Relaxed surfaces of AlMgSiAs3 (C2221)

Miller indices refer to the conventional cell with roughly a = 16.5 Å, b = 5.9 Å, c = 5.8 Å. A slab's termination, or an adsorbate's site, needn't be the most stable one. Unless it was free, the lattice is the bulk crystal's, which may come from another functional.

A (310) slab (6 Al, 18 As, 6 Mg and 6 Si atoms), relaxed in r2SCAN:
36
Lattice="5.7378 0 0 0 12.074 0 0 0 24.4852" pbc="T T F"
As 4.02 0.795 6.926
As 4.599 4.728 6.959
As 4.452 9.11 7.174
Mg 3.209 6.817 7.578
Al 3.194 2.967 7.706
Si 3.154 10.948 7.786
Mg 5.637 0.992 9.01
Al 5.557 4.953 9.186
Si 5.685 8.958 9.189
As 1.318 10.903 9.152
As 1.239 6.999 9.266
As 1.429 3.052 9.363
As 4.25 1.227 11.247
As 4.067 5.054 11.2
Al 2.77 7.145 11.223
As 4.371 9.041 11.163
Si 2.766 3.072 11.318
Mg 2.829 11.14 11.298
Si 5.635 1.223 13.167
As 1.381 3.069 13.238
Mg 5.698 5.23 13.187
As 1.502 7.329 13.323
Al 5.639 9.225 13.262
As 1.198 11.315 13.285
As 4.298 1.243 15.123
As 4.107 9.37 15.22
As 4.187 5.467 15.333
Si 2.816 7.412 15.296
Al 2.688 11.416 15.299
Mg 2.768 3.304 15.475
Si 0.285 5.422 16.7
Al 0.325 1.329 16.779
Mg 0.34 9.552 16.907
As 1.583 7.26 17.311
As 1.73 11.641 17.526
As 1.151 3.501 17.559

A (310) slab (6 Al, 18 As, 6 Mg and 6 Si atoms), relaxed in r2SCAN:
36
Lattice="5.7378 0 0 0 12.074 0 0 0 24.569" pbc="T T F"
As 1.337 10.812 6.811
As 1.701 3.15 7.091
As 1.419 7.078 7.226
Mg 0.291 1.017 7.523
Si 0.355 9.064 7.776
Al 0.323 4.986 7.883
Mg 2.696 11.071 9.072
Si 2.749 3.062 9.18
As 4.167 1.16 9.299
As 4.089 5.03 9.302
Al 2.837 7.128 9.257
As 4.351 9.064 9.311
As 1.339 3.089 11.105
Si 5.627 1.206 11.2
As 1.215 11.314 11.239
Mg 5.671 5.273 11.362
As 1.515 7.331 11.357
Al 5.646 9.229 11.416
As 4.384 1.261 13.212
Mg 2.802 3.319 13.207
Al 2.777 11.437 13.153
As 4.084 9.351 13.331
Si 2.758 7.385 13.369
As 4.208 5.503 13.464
Al 5.706 1.464 15.312
As 1.221 3.562 15.267
As 1.298 7.432 15.27
As 1.482 11.602 15.258
Si 5.618 5.53 15.389
Mg 5.565 9.594 15.497
Al 3.192 3.606 16.686
Si 3.224 11.601 16.793
Mg 3.16 7.575 17.046
As 4.288 1.514 17.343
As 4.57 5.441 17.478
As 4.206 9.854 17.758

A (011) slab (10 Al, 30 As, 10 Mg and 10 Si atoms), relaxed in r2SCAN:
60
Lattice="8.2159 0 0 0 16.49 0 0 0 22.8639" pbc="T T F"
As 8.195 2.79 6.837
As 4.293 8.331 6.843
As 3.955 13.549 7.097
As 8.058 8.065 7.312
As 0.247 13.716 7.262
As 4.164 2.695 7.378
Mg 2.071 9.473 7.574
Mg 6.137 14.8 7.69
Al 1.934 3.787 7.784
Al 6.315 3.899 7.799
Si 6.095 9.27 7.753
Si 2.192 14.756 7.851
As 6.166 11.124 9.148
As 2.144 0.123 9.227
Mg 8.173 1.54 9.172
Mg 4.154 7.072 9.18
Al 4.105 12.494 9.331
Si 4.107 1.465 9.393
As 1.967 5.641 9.351
Si 0.019 6.989 9.405
Al 0.042 12.46 9.358
As 6.04 0.114 9.491
As 6.291 5.627 9.493
As 2.089 11.095 9.554
As 4.001 2.809 11.359
Al 6.111 4.134 11.432
Al 2.004 4.282 11.432
As 0.053 8.335 11.377
Si 2.004 9.676 11.432
Mg 6.111 9.806 11.432
As 4.219 13.813 11.448
As 8.004 13.813 11.416
Mg 2.004 15.187 11.432
Si 6.111 15.242 11.432
As 0.006 2.809 11.505
As 3.954 8.335 11.486
As 1.918 11.095 13.31
As 6.183 0.114 13.373
As 5.932 5.627 13.371
Si 8.116 1.465 13.47
As 2.04 5.641 13.513
Si 3.988 6.989 13.459
Al 3.965 12.46 13.506
Al 8.118 12.494 13.533
As 1.863 0.123 13.637
Mg 4.05 1.54 13.692
Mg 8.069 7.072 13.684
As 6.057 11.124 13.715
Si 1.816 14.756 15.013
Al 2.073 3.787 15.08
Al 5.908 3.899 15.065
Si 6.128 9.27 15.111
Mg 6.086 14.8 15.174
Mg 1.936 9.473 15.29
As 8.059 2.695 15.486
As 4.165 8.065 15.552
As 3.76 13.716 15.602
As 0.052 13.549 15.767
As 4.028 2.79 16.027
As 7.93 8.331 16.021

A (100) slab (4 Al, 12 As, 4 Mg and 4 Si atoms), relaxed in r2SCAN:
24
Lattice="5.7378 0 0 0 5.8803 0 0 0 30.6799" pbc="T T F"
As 4.017 1.41 8.332
As 1.721 4.471 8.332
Al 0 0 9.173
Mg 0 2.94 9.626
Si 2.869 0 9.79
As 1.369 1.271 11.188
As 4.369 4.609 11.188
Mg 2.869 2.94 12.491
Si 0 0 12.637
As 4.397 1.412 13.966
As 1.34 4.468 13.966
Al 2.869 0 15.309
Al 0 2.94 15.371
As 1.528 1.528 16.714
As 4.209 4.352 16.714
Si 2.869 2.94 18.043
Mg 0 0 18.189
As 4.238 1.669 19.492
As 1.5 4.211 19.492
Si 0 2.94 20.89
Mg 2.869 0 21.054
Al 2.869 2.94 21.507
As 1.148 1.53 22.348
As 4.59 4.35 22.348
